Relaxed crystal structures

Fe2Ge (Pbcm), no spin, relaxed in r2SCAN:
{"group": "Pbcm", "cell": {"a": 4.255, "b": 6.781, "c": 4.724}, "sites": [["Fe", "4c", 0.2047, 0.25, 0], ["Fe", "4d", 0.3182, 0.5982, 0.25], ["Ge", "4d", 0.1969, 0.9349, 0.25]]}

ThFe2 (P63/mmc), relaxed in r2SCAN:
{"group": "P6_3/mmc", "cell": {"a": 5.318, "c": 8.662}, "sites": [["Fe", "2a", 0, 0, 0], ["Fe", "6h", 0.8406, 0.6812, 0.25], ["Th", "4f", "1/3", "2/3", 0.0576]]}

PaFe2 (P63/mmc), relaxed in r2SCAN:
{"group": "P6_3/mmc", "cell": {"a": 5.075, "c": 8.481}, "sites": [["Fe", "2a", 0, 0, 0], ["Fe", "6h", 0.8346, 0.6692, 0.25], ["Pa", "4f", "1/3", "2/3", 0.058]]}
